Relaxed crystal structures

In2SbN (Pna21), relaxed in r2SCAN:
{"group": "Pna2_1", "cell": {"a": 6.957, "b": 8.11, "c": 6.635}, "sites": [["Sb", "4a", 0.0888, 0.12, 0], ["N", "4a", 0.0591, 0.6279, -0.0019], ["In", "4a", 0.0462, 0.5835, 0.3243], ["In", "4a", 0.1363, 0.1666, 0.421]]}

BeIn6Te4 (P63mc), relaxed in r2SCAN:
{"group": "P6_3mc", "cell": {"a": 11.236, "c": 6.79}, "sites": [["Be", "2b", "1/3", "2/3", 0.25], ["Te", "2b", "1/3", "2/3", 0.6171], ["Te", "6c", 0.208, 0.792, 0.1409], ["In", "6c", 0.1645, 0.8355, 0.5985], ["In", "6c", 0.5246, 0.4754, 0.3895]]}

AgHgBeInTe4 (I-4), relaxed in r2SCAN:
{"group": "I-4", "cell": {"a": 6.218, "c": 12.845}, "sites": [["Be", "2a", 0, 0, 0], ["In", "2b", 0, 0, 0.5], ["Ag", "2c", 0, 0.5, 0.25], ["Hg", "2d", 0, 0.5, 0.75], ["Te", "8g", 0.2207, 0.2298, 0.116]]}

AgCdBeInTe4 (I-4), relaxed in r2SCAN:
{"group": "I-4", "cell": {"a": 6.21, "c": 12.862}, "sites": [["Be", "2a", 0, 0, 0], ["In", "2b", 0, 0, 0.5], ["Ag", "2c", 0, 0.5, 0.25], ["Cd", "2d", 0, 0.5, 0.75], ["Te", "8g", 0.2219, 0.2288, 0.1162]]}

AgBeCdInPo4 (I-4), relaxed in r2SCAN:
{"group": "I-4", "cell": {"a": 6.409, "c": 13.302}, "sites": [["Be", "2a", 0, 0, 0], ["In", "2b", 0, 0, 0.5], ["Ag", "2c", 0, 0.5, 0.25], ["Cd", "2d", 0, 0.5, 0.75], ["Po", "8g", 0.2208, 0.2294, 0.1173]]}

Be3In2Te4 (I-4m2), relaxed in r2SCAN:
{"group": "I-4m2", "cell": {"a": 4.046, "c": 28.413}, "sites": [["Be", "2a", 0, 0, 0], ["Be", "4e", 0, 0, 0.4013], ["In", "4e", 0, 0, 0.2239], ["Te", "4f", 0, 0.5, 0.0493], ["Te", "4f", 0, 0.5, 0.6474]]}
